Relaxed surfaces of Hf2Pd3Cu (P4mm)

Miller indices refer to the conventional cell with roughly a = 3.4 Å, c = 8.5 Å. A slab's termination, or an adsorbate's site, needn't be the most stable one. Unless it was free, the lattice is the bulk crystal's, which may come from another functional.

A (110) slab (3 Cu, 6 Hf and 9 Pd atoms), relaxed in RPBE:
18
Lattice="4.8862 0 0 0 8.6515 0 0 0 19.8862" pbc="T T F"
Hf 2.443 8.633 7.546
Cu 0 1.439 7.565
Hf 0 4.336 7.566
Pd 2.443 5.703 7.578
Pd 0 7.358 7.554
Pd 2.443 2.795 7.669
Cu 2.443 1.426 9.943
Pd 0 2.855 9.943
Hf 2.443 4.343 9.943
Pd 0 5.698 9.943
Pd 2.443 7.373 9.943
Hf 0 8.651 9.943
Pd 2.443 2.795 12.217
Cu 0 1.439 12.321
Hf 0 4.336 12.32
Pd 2.443 5.703 12.308
Pd 0 7.358 12.332
Hf 2.443 8.633 12.34

A (110) slab with H added as an adsorbate (6 Cu, 1 H, 12 Hf and 18 Pd atoms), relaxed in RPBE with the first 24 atoms held:
37
Lattice="-9.7724 0 0 -4.8862 -8.6515 0 0 0 19.8862" pbc="T T F"
Cu -9.772 -7.213 6.315
Cu -4.886 -7.213 6.315
Hf -9.772 -4.315 6.316
Hf -4.886 -4.315 6.316
Pd -7.329 -2.949 6.328
Pd -2.443 -2.949 6.328
Pd -9.772 -1.293 6.304
Pd -4.886 -1.293 6.304
Hf -7.329 -0.018 6.296
Hf -2.443 -0.018 6.296
Pd -12.215 -5.857 6.419
Pd -7.329 -5.857 6.419
Cu -12.215 -7.225 8.693
Cu -7.329 -7.225 8.693
Pd -9.772 -5.796 8.693
Pd -4.886 -5.796 8.693
Hf -7.329 -4.308 8.693
Hf -2.443 -4.308 8.693
Pd -9.772 -2.954 8.693
Pd -4.886 -2.954 8.693
Pd -7.329 -1.278 8.693
Pd -2.443 -1.278 8.693
Hf -4.886 -0.001 8.693
Hf 0 -0.001 8.693
Pd -12.207 -5.865 10.979
Pd -7.335 -5.85 10.967
Cu -9.775 -7.214 11.071
Cu -4.883 -7.212 11.071
Hf -9.737 -4.313 11.069
Hf -4.928 -4.318 11.071
Pd -7.334 -2.938 11.057
Pd -2.432 -2.927 11.069
Pd -9.78 -1.294 11.08
Pd -4.882 -1.297 11.081
Hf -7.326 -0.031 11.095
Hf -2.442 -0.004 11.095
H -2.819 -4.414 12.03

A (110) slab with H added as an adsorbate (6 Cu, 1 H, 12 Hf and 18 Pd atoms), relaxed in RPBE with the first 24 atoms held:
37
Lattice="-9.7724 0 0 -4.8862 -8.6515 0 0 0 19.8862" pbc="T T F"
Cu -9.772 -7.213 6.315
Cu -4.886 -7.213 6.315
Hf -9.772 -4.315 6.316
Hf -4.886 -4.315 6.316
Pd -7.329 -2.949 6.328
Pd -2.443 -2.949 6.328
Pd -9.772 -1.293 6.304
Pd -4.886 -1.293 6.304
Hf -7.329 -0.018 6.296
Hf -2.443 -0.018 6.296
Pd -12.215 -5.857 6.419
Pd -7.329 -5.857 6.419
Cu -12.215 -7.225 8.693
Cu -7.329 -7.225 8.693
Pd -9.772 -5.796 8.693
Pd -4.886 -5.796 8.693
Hf -7.329 -4.308 8.693
Hf -2.443 -4.308 8.693
Pd -9.772 -2.954 8.693
Pd -4.886 -2.954 8.693
Pd -7.329 -1.278 8.693
Pd -2.443 -1.278 8.693
Hf -4.886 -0.001 8.693
Hf 0 -0.001 8.693
Pd -12.215 -5.87 10.977
Pd -7.329 -5.843 10.971
Cu -9.774 -7.211 11.075
Cu -4.884 -7.211 11.075
Hf -9.745 -4.315 11.068
Hf -4.914 -4.315 11.068
Pd -7.329 -2.946 11.062
Pd -2.443 -2.926 11.069
Pd -9.777 -1.297 11.083
Pd -4.881 -1.297 11.083
Hf -7.329 -0.034 11.101
Hf -2.443 -0.002 11.095
H -12.215 -4.42 12.073

A (110) slab with H added as an adsorbate (6 Cu, 1 H, 12 Hf and 18 Pd atoms), relaxed in RPBE with the first 24 atoms held:
37
Lattice="-9.7724 0 0 -4.8862 -8.6515 0 0 0 19.8862" pbc="T T F"
Cu -9.772 -7.213 6.315
Cu -4.886 -7.213 6.315
Hf -9.772 -4.315 6.316
Hf -4.886 -4.315 6.316
Pd -7.329 -2.949 6.328
Pd -2.443 -2.949 6.328
Pd -9.772 -1.293 6.304
Pd -4.886 -1.293 6.304
Hf -7.329 -0.018 6.296
Hf -2.443 -0.018 6.296
Pd -12.215 -5.857 6.419
Pd -7.329 -5.857 6.419
Cu -12.215 -7.225 8.693
Cu -7.329 -7.225 8.693
Pd -9.772 -5.796 8.693
Pd -4.886 -5.796 8.693
Hf -7.329 -4.308 8.693
Hf -2.443 -4.308 8.693
Pd -9.772 -2.954 8.693
Pd -4.886 -2.954 8.693
Pd -7.329 -1.278 8.693
Pd -2.443 -1.278 8.693
Hf -4.886 -0.001 8.693
Hf 0 -0.001 8.693
Pd -12.197 -5.865 10.962
Pd -7.313 -5.859 10.973
Pd -7.331 -2.941 11.047
Cu -9.755 -7.218 11.053
Cu -4.873 -7.216 11.077
Hf -9.767 -4.313 11.071
Hf -4.884 -4.321 11.082
Pd -2.409 -2.947 11.125
Pd -9.756 -1.303 11.062
Hf -7.306 -0.016 11.094
Hf -2.421 -0.013 11.085
Pd -4.865 -1.294 11.153
H -4.022 -2.655 12.125
